Relaxed structures: amorphous Si31Ti11Te58 oxide

A learned potential made each cell by melting and quenching, and DFT then relaxed it at 0 K.

A cell of the glass, with its volume free (O66Si10Te19Ti4), relaxed in r2SCAN+rVV10:
99
Lattice="11.3546 0 0 0 11.3546 0 0 0 11.3546" pbc="T T T"
Te 9.672 10.138 0.003
O 6.113 9.385 0.068
Te 3.16 9.28 0.228
O 10.644 0.299 0.524
O 10.278 2.99 0.729
O 3.555 7.53 0.705
O 6.939 3.409 0.879
Te 3.795 1.487 0.955
Ti 6.628 10.936 0.972
O 0.348 6.498 1.07
O 2.571 4.906 1.312
O 1.458 9.38 1.26
O 4.716 11.277 1.445
Te 6.021 4.915 1.465
O 7.567 5.877 1.927
O 7.995 9.824 1.935
O 2.342 0.747 1.964
Te 9.447 1.992 2.153
O 6.939 0.741 2.517
Si 0.054 6.632 2.633
O 4.674 2.336 2.682
Si 2.133 4.577 2.863
Si 1.462 9.286 2.887
O 1.614 3.067 2.956
O 9.897 6.274 3.009
O 5.729 9.2 3.089
O 10.902 1.436 3.2
O 0.388 8.112 3.235
O 9.082 3.401 3.333
Si 8.339 6.27 3.34
Si 7.337 9.213 3.266
Ti 1.421 1.334 3.434
O 1.006 5.582 3.431
O 2.969 9.089 3.433
O 0.854 10.618 3.648
O 5.161 6.673 3.717
O 7.937 7.785 3.736
Te 5.662 1.172 3.816
O 3.375 4.698 3.905
Ti 4.46 8.366 4.226
O 6.79 2.493 4.549
O 7.973 5.324 4.595
O 7.658 10.167 4.572
Si 4.212 5.806 4.757
Te 10.491 10.558 4.828
O 2.583 1.421 4.922
Ti 8.218 3.492 5.101
O 3.355 7.085 5.29
O 0.058 0.637 5.682
O 5.1 4.966 5.816
O 5.349 8.97 5.811
O 11.296 9.146 5.777
O 9.555 2.566 5.966
O 0.83 3.007 6.206
Te 2.796 2.741 6.309
Te 7.128 9.492 6.365
O 4.731 1.798 6.528
O 6.545 11.313 6.476
Si 10.947 1.991 6.563
Te 0.999 6.139 6.639
O 9.417 10.538 6.704
O 7.465 4.103 6.811
Te 6.603 5.745 6.895
O 2.437 5.191 7.195
O 2.675 10.275 7.711
Te 5.306 0.568 7.817
O 11.082 5.27 7.792
O 1.113 7.694 7.808
Te 10.79 9.627 7.754
O 9.676 8.1 7.873
O 10.985 1.553 8.114
O 2.618 1.828 8.064
Te 2.965 8.565 8.339
O 5.395 5.551 8.389
O 6.749 1.591 8.512
O 7.899 6.279 8.451
O 6.603 9.724 8.471
Si 8.986 7.24 9.112
Te 1.672 0.641 9.229
Si 10.878 5.081 9.403
O 10.099 10.422 9.528
O 9.918 3.781 9.555
O 4.363 9.192 9.671
Si 4.984 4.982 9.841
Te 6.239 8.423 9.822
O 5.317 3.37 9.902
O 10.133 6.434 9.918
O 1.948 8.877 10.014
O 8.27 8.294 10.145
O 3.459 5.186 10.174
Te 10.326 2.045 10.29
Te 6.933 2.434 10.275
O 0.832 4.772 10.29
O 0.877 2.057 10.369
O 3.102 0.536 10.47
O 5.951 5.652 11.043
O 5.934 1.112 11.118
Te 1.945 6.077 11.228
O 8.11 11.259 11.186

A cell of the glass, with its volume free (O68Si11Te20Ti3), relaxed in r2SCAN+rVV10:
102
Lattice="11.558 0 0 0 11.558 0 0 0 11.558" pbc="T T T"
O 2.473 0.24 0.349
Si 0.871 0.363 0.51
O 2.155 3.25 0.568
Te 7.071 11.307 0.586
Te 9.294 3.156 0.732
O 9.134 11.3 0.651
Te 4.104 2.706 0.825
O 11.078 3.84 1.028
O 0.134 10.548 0.959
Si 3.522 5.948 1.127
Si 10.132 10.066 1.06
O 4.404 4.567 1.229
O 4.141 9.739 1.246
O 6.155 2.516 1.414
O 0.513 1.481 1.65
Si 0.889 3.063 1.563
O 8.221 4.455 1.649
O 10.304 6.957 1.75
O 2.071 5.895 1.857
O 4.5 7.012 1.905
Te 6.469 6.972 1.87
O 6.448 8.753 2.274
O 3.715 2.145 2.568
O 9.881 9.601 2.601
Te 7.027 3.39 2.893
O 8.414 2.204 2.993
O 1.235 3.695 3.02
O 0.805 8.312 2.982
Ti 4.688 9.441 3.012
Si 1.489 5.284 3.269
O 7.753 10.956 3.38
Te 10.609 7.578 3.467
O 2.963 9.687 3.584
O 5.34 10.991 3.574
O 0.086 5.884 3.836
O 8.257 6.854 3.906
Si 1.678 8.992 4.179
Te 9.509 11.137 4.165
O 2.635 5.569 4.372
Si 6.661 0 4.502
O 6.013 1.582 4.488
Te 4.023 1.702 4.526
O 5.015 8.207 4.457
O 0.721 10.101 4.887
O 4.153 3.406 5.107
O 7.958 4.383 5.251
O 2.016 7.906 5.347
O 8.158 0.521 5.439
O 9.543 9.764 5.361
Si 2.543 6.427 5.741
Te 8.091 6.528 5.727
O 6.193 6.252 5.815
O 6.215 10.706 5.894
Te 5.391 7.973 6.263
O 7.365 8.345 6.368
Si 0.851 10.59 6.423
O 0.133 0.502 6.463
O 0.607 3.17 6.608
O 3.879 6.531 6.631
Te 7.772 3.154 6.675
Te 11.36 5.024 6.721
O 2.453 10.816 6.706
O 4.194 1.272 6.766
O 1.586 5.626 6.804
O 10.939 7.111 6.804
Te 7.668 10.776 7.18
O 6.094 3.857 7.326
Si 0.489 1.786 7.416
O 0.357 9.549 7.529
Si 3.133 0.375 7.655
Te 4.316 3.303 7.725
O 7.086 0.942 7.91
O 8.728 4.193 7.882
O 1.927 1.409 8.121
Te 10.432 8.393 8.095
O 10.8 1.967 8.447
O 11.232 4.957 8.589
O 6.367 10.258 8.629
O 8.997 6.767 8.785
O 3.942 11.327 8.898
O 5.579 6.739 9.004
O 9.785 10.918 9.035
O 4.985 2.218 9.135
O 3.953 4.652 9.243
Ti 5.787 0.494 9.273
Te 3.724 6.514 9.261
Ti 9.547 5.219 9.375
O 0.01 7.915 9.55
Te 9.99 0.953 9.86
Te 6.598 8.312 10.003
O 4.78 8.748 10.306
O 0.201 0.781 10.631
O 7.242 0.781 10.566
O 8.902 3.837 10.607
O 10.259 5.962 10.988
Te 3.561 10.248 11.116
O 5.067 11.443 11.087
O 3.284 6.425 11.156
O 7.251 9.638 11.338
O 6.662 7.012 11.532
Te 11.268 7.402 11.499
O 9.984 8.841 11.537

A cell of the glass, with its volume free (O66Si10Te19Ti4), relaxed in r2SCAN+rVV10:
99
Lattice="11.3008 0 0 0 11.3008 0 0 0 11.3008" pbc="T T T"
O 2.248 2.327 0
O 9.977 7.451 0.027
O 7.214 0.617 0.066
O 7.846 3.152 0.111
O 7.059 6.661 0.136
O 3.873 5.51 0.151
O 4.396 0.371 0.268
O 4.899 3.084 0.366
O 1.531 7.909 0.367
O 8.366 9.573 0.491
O 0.491 5.343 0.884
Si 4.464 4.414 1.214
Si 7.569 10.79 1.193
Te 9.77 8.568 1.505
O 9.95 2.649 1.626
Si 8.49 3.297 1.593
O 8.615 4.922 1.834
O 5.765 5.036 1.92
Ti 7.283 6.133 1.878
Te 1.488 6.744 1.941
O 6.138 10.408 1.854
O 2.666 0.055 2.141
Ti 4.55 0.081 2.142
O 3.245 4.131 2.222
O 8.556 0.025 2.415
O 8.333 7.688 2.387
O 11.168 7.348 2.601
O 7.494 2.716 2.748
O 5.015 1.674 2.85
O 2.286 8.572 2.926
O 1.348 2.462 3.138
O 11.133 11.194 3.152
Ti 1.501 0.683 3.329
Si 9.614 0.194 3.628
Si 6.259 2.306 3.695
Te 3.95 8.402 3.717
O 1.216 5.164 3.82
O 6.904 6.234 3.849
O 4.393 10.227 3.783
Te 2.532 3.897 3.993
O 9.584 1.594 4.438
Te 10.282 3.387 4.447
O 3.991 5.64 4.408
O 5.771 3.552 4.594
O 6.733 1.111 4.711
O 9.559 7.131 4.716
O 9.144 10.402 4.795
O 2.356 0.574 4.952
Ti 5.619 5.36 4.993
Te 7.795 7.683 4.961
O 3.074 8.456 5.478
O 0.334 3.032 5.668
O 8.94 3.836 5.686
O 5.453 7.496 5.663
Te 6.12 10.953 5.779
Te 11.181 7.158 5.917
O 7.576 6.252 6.287
O 10.98 9.002 6.315
O 4.716 0.492 6.667
O 2.65 4.416 6.675
Te 9.395 10.228 6.717
Te 2.415 0.05 6.77
O 5.309 5.042 6.846
Te 3.992 7.423 6.843
O 8.277 8.736 6.756
O 0.479 0.534 6.898
O 7.542 0.039 6.971
Te 8.055 2.785 7.311
Te 4.126 3.584 7.31
O 10.039 6.439 7.297
O 1.319 7.105 7.345
O 2.526 1.785 7.538
O 9.677 1.891 7.618
Si 8.494 6.02 7.626
Te 0.377 2.274 7.78
O 4.54 9.018 7.791
O 8.434 4.465 8.17
O 7.95 6.83 8.92
Si 1.318 7.12 8.959
O 7.359 2.091 9.076
O 3.877 4.197 9.163
O 2.818 6.641 9.347
O 1.189 8.725 9.303
O 2.988 10.702 9.311
O 0.527 1.2 9.424
O 5.395 6.341 9.398
O 0.23 6.091 9.539
Te 4.9 9.969 9.496
Si 3.997 5.681 9.863
Si 6.723 7.145 9.936
O 6.357 8.72 9.857
O 11.053 3.577 10.345
O 9.517 1.276 10.488
Si 7.983 1.786 10.535
Te 3.852 1.911 10.563
O 3.865 8.915 10.786
Te 2.022 9.616 10.771
Te 10.417 5.456 10.93
Te 11.215 1.889 11.17

A cell of the glass, with its volume free (O66Si10Te19Ti4), relaxed in r2SCAN+rVV10:
99
Lattice="11.2728 0 0 0 11.2728 0 0 0 11.2728" pbc="T T T"
O 0.471 0.518 0.239
O 7.972 3.5 0.29
O 0.249 6.348 0.283
O 4.821 2.181 0.363
O 3.288 10.905 0.405
Te 5.325 5.097 0.737
Ti 0.235 2.351 0.804
O 4.686 6.907 0.915
O 2.084 2.388 0.975
O 1.254 9.209 0.994
O 6.125 10.301 1.101
Te 7.89 10.809 1.132
O 9.326 5.477 1.365
Si 8.202 4.386 1.629
O 6.789 5.091 2.001
O 4.277 4.448 2.111
Ti 11.085 5.785 2.102
O 11.136 3.764 2.164
O 8.653 9.435 2.238
O 10.575 1.431 2.348
Te 4.131 11.21 2.382
O 1.619 5.745 2.471
O 10.725 7.711 2.462
Te 1.76 8.48 2.707
O 3.55 9.399 2.659
O 8.511 3.357 2.892
Si 9.393 8.329 3.186
O 2.668 0.678 3.43
O 8.255 7.19 3.424
Te 2.772 4.512 3.489
O 0.899 9.984 3.478
Te 10.171 2.76 3.617
O 5.387 10.856 3.913
O 10.512 5.537 3.994
O 5.982 8.259 4.15
O 3.509 6.129 4.249
O 9.805 9.057 4.536
Te 1.169 0.215 4.631
O 9.047 1.148 4.585
Si 7.105 7.137 4.58
O 6.329 5.703 4.717
O 4.326 3.892 4.865
O 1.107 7.537 4.899
Si 5.348 9.569 4.875
Te 6.291 3.64 5.114
O 1.47 4.535 5.135
Te 0.3 6.013 5.512
O 3.787 9.443 5.502
Ti 4.467 5.827 5.81
O 5.733 1.826 5.948
O 2.466 0.438 6.036
O 7.898 7.434 5.96
Si 10.264 9.406 6.031
O 0.394 10.239 6.034
O 8.179 3.362 6.312
O 6.214 9.754 6.252
Te 8.525 0.904 6.377
O 5.293 7.281 6.564
O 9.06 10.361 6.612
O 5.615 4.317 6.806
O 10.241 8.125 7.021
O 3.127 5.82 7.062
O 10.139 1.381 7.241
Te 4.427 2.23 7.23
Te 3.131 10.123 7.18
Te 0.514 2.649 7.436
Si 5.87 8.572 7.351
O 4.325 0.292 7.688
O 10.406 3.946 7.652
Si 8.741 4.004 7.696
Ti 8.611 7.386 7.665
O 8.468 5.57 7.878
O 4.592 9.139 8.224
O 7.111 8.289 8.334
O 1.507 3.979 8.455
O 5.65 2.225 8.721
Te 3.359 5.053 8.835
O 0.76 1.515 8.976
O 8.29 3.128 8.981
O 4.697 6.458 9.491
O 9.45 7.576 9.47
O 2.009 6.169 9.583
Te 11.07 0.094 9.843
O 3.316 1.788 9.788
O 1.396 10.198 9.768
Te 0.247 5.413 9.944
Te 5.159 0.957 10.143
Si 8.319 2.401 10.425
O 7.189 1.21 10.548
Te 4.983 7.992 10.577
O 3.13 8.469 10.634
O 9.762 1.724 10.742
O 0.249 3.732 10.822
O 3.31 4.277 10.873
O 8.403 9.751 10.878
O 7.073 7.057 10.979
Si 2.27 9.776 11.112
Si 3.252 2.686 11.173
Te 8.77 7.769 11.182

A cell of the glass, with its volume free (O68Si11Te20Ti3), relaxed in r2SCAN+rVV10:
102
Lattice="11.3621 0 0 0 11.3621 0 0 0 11.3621" pbc="T T T"
O 1.997 5.77 0.127
Si 9.071 6.315 0.243
O 5.211 7.675 0.307
Te 4.582 3.866 0.491
O 6.175 2.893 0.727
O 1.733 0.216 0.816
Ti 9.823 3.217 0.823
Te 3.832 8.76 1.173
O 8.941 1.574 1.41
Te 9.776 11.129 1.425
O 4.933 5.365 1.605
O 0.176 6.883 1.635
O 7.051 8.974 1.631
Si 1.676 6.313 1.651
Te 6.349 6.931 1.687
O 9.043 6.772 1.806
O 10.553 9.289 1.867
O 11.165 3.538 2
O 3.744 2.963 2.063
O 8.295 3.834 2.071
O 2.734 7.457 2.051
Te 7.196 2.375 2.407
Te 1.628 0.611 2.634
O 11.041 0.559 2.625
O 1.702 5.139 2.777
O 5.005 7.93 2.815
O 8.519 10.802 2.835
Te 10.419 7.753 2.913
Si 7.265 9.758 3.027
O 2.186 10.288 3.183
Si 0.442 4.209 3.298
O 6.004 3.587 3.635
O 6.064 10.673 3.635
O 4.492 1.336 3.901
Te 4.155 3.218 3.992
O 0.891 8.07 4.001
O 10.697 5.115 4.064
O 7.666 8.638 4.136
O 1.012 3.071 4.27
O 8.295 2.023 4.471
Te 4.093 6.782 4.485
O 8.44 6.176 4.849
O 11.207 10.527 4.851
O 5.901 6.766 5.022
O 3.488 8.437 5.119
Te 1.585 9.357 5.16
Te 5.041 11.293 5.15
Si 9.74 5.317 5.361
Te 7.581 7.664 5.746
O 2.427 1.514 5.85
Si 1.166 2.451 5.794
Te 7.468 2.945 5.847
O 9.508 8.526 5.879
O 4.782 3.582 6.035
Te 10.159 0.057 6.081
O 6.237 1.018 6.056
O 11.067 1.71 6.121
O 9.215 3.976 6.08
O 3.575 6.004 6.24
O 10.569 6.165 6.443
O 0.775 8.294 6.648
O 5.978 9.464 6.594
O 1.164 3.824 6.705
Si 10.622 7.75 6.785
Si 4.396 4.815 7.005
O 8.174 2.245 7.581
O 11.154 10.734 7.559
O 5.703 5.464 7.702
O 4.002 10.808 7.797
Te 4.893 9.017 8.06
Si 1.743 4.094 8.196
O 3.376 4.258 8.178
O 10.04 7.868 8.291
Te 4.213 1.276 8.381
O 7.834 10.436 8.604
O 8.15 4.972 8.718
Te 9.241 3.438 8.774
O 6.492 7.814 8.83
O 1.159 5.423 8.928
O 5.969 1.288 9.041
O 1.342 2.754 8.994
O 9.678 0.864 9.109
Si 10.886 11.183 9.127
Ti 6.583 5.848 9.293
Ti 7.731 0.851 9.493
O 0.929 0.346 9.728
O 0.882 7.89 9.69
Si 10.681 8.246 9.706
O 5.449 9.892 9.742
Te 2.34 6.756 9.856
O 10.501 9.835 9.966
O 3.449 1.176 10.08
Te 7.283 9.402 10.089
O 8.263 2.66 10.178
O 5.462 4.997 10.301
Te 1.516 1.847 10.735
O 9.861 7.474 10.814
O 2.878 8.415 10.937
O 7.498 11.241 10.998
O 10.941 2.239 11.096
O 7.495 6.45 11.141
O 9.691 4.858 11.271

A cell of the glass, with its volume free (O66Si10Te19Ti4), relaxed in r2SCAN+rVV10:
99
Lattice="11.2961 0 0 0 11.2961 0 0 0 11.2961" pbc="T T T"
O 0.358 1.352 0.179
Te 10.517 3.828 0.504
O 11.039 9.724 0.47
O 2.921 1.924 0.561
Te 7.991 7.677 0.684
Te 5.399 10.384 0.942
O 3.532 5.501 1.013
Te 1.384 9.127 1.044
O 7.162 9.402 0.954
Si 1.632 1.15 1.176
O 10.068 5.58 1.176
O 2.167 10.878 1.226
O 0.941 3.899 1.261
Te 8.533 0.077 1.598
O 6.714 0.241 2.11
O 8.985 1.691 2.359
O 7.026 7.234 2.388
Si 3.629 5.492 2.619
O 1.293 1.673 2.673
O 9.89 7.746 2.754
O 1.068 8.953 2.896
O 10.427 3.515 3.042
O 2.97 6.947 3.02
O 9.357 10.402 3.003
Ti 1.134 3.587 3.123
O 2.79 4.254 3.237
O 5.133 5.344 3.182
Te 9.939 5.847 3.226
O 0.509 5.596 3.463
O 7.783 3.644 3.579
O 5.186 2.762 4.041
Si 6.857 7.471 3.961
Te 9.23 2.637 4.209
Ti 6.164 4.226 4.242
Te 9.738 9.034 4.303
Te 1.81 7.611 4.365
O 7.897 8.649 4.462
Te 5.087 0.846 4.609
O 5.442 7.972 4.574
O 3.031 0.713 4.68
O 3.105 9.011 4.657
O 7.163 6.097 4.776
O 1.045 2.814 4.954
O 7.12 0.863 5.074
Te 1.297 0.978 5.21
O 10.065 6.743 5.212
O 9.725 4.147 5.474
Si 4.509 8.944 5.486
O 2.714 6.155 5.623
O 5.229 10.361 5.677
O 9.251 10.522 5.736
O 6.275 3.971 6.131
Si 9.808 5.538 6.304
O 4.862 1.585 6.383
Te 7.745 11.196 6.588
O 1.254 8.899 6.696
Te 2.075 4.895 6.882
Te 6.59 6.422 6.879
O 4.11 8.293 6.966
O 1.631 1.297 7.088
O 8.672 1.5 7.084
O 8.403 5.811 7.084
Ti 5.24 3.084 7.304
O 7.075 8.153 7.285
O 3.817 4.255 7.407
O 10.95 5.586 7.449
Te 2.513 8.778 7.99
O 3.187 10.616 7.962
O 1.912 6.114 8.3
Si 2.259 0.584 8.415
O 8.873 3.722 8.398
Si 9.109 2.14 8.528
Te 9.38 8.35 8.622
O 9.841 10.222 8.579
O 6.248 2.491 8.734
O 10.653 1.671 8.842
O 6.689 5.604 8.753
O 3.087 1.723 9.222
Si 8.172 4.974 9.212
Ti 0.158 6.058 9.342
O 11.07 7.897 9.42
O 1.154 11.08 9.361
O 9.257 6.131 9.596
O 8.337 1.48 9.804
Te 5.419 7.581 9.891
O 4.019 6.358 9.951
Te 10.694 0.138 10.067
O 11.11 4.389 10.11
O 8.193 8.623 10.095
O 2.595 4.102 10.24
Si 3.363 2.706 10.517
Te 6.683 2.451 10.611
O 7.667 4.153 10.589
O 4.879 3.2 10.729
O 5.661 0.126 10.773
O 1.45 6.405 10.761
Si 2.839 5.59 10.854
O 4.641 8.818 11.109
O 6.463 6.768 11.265
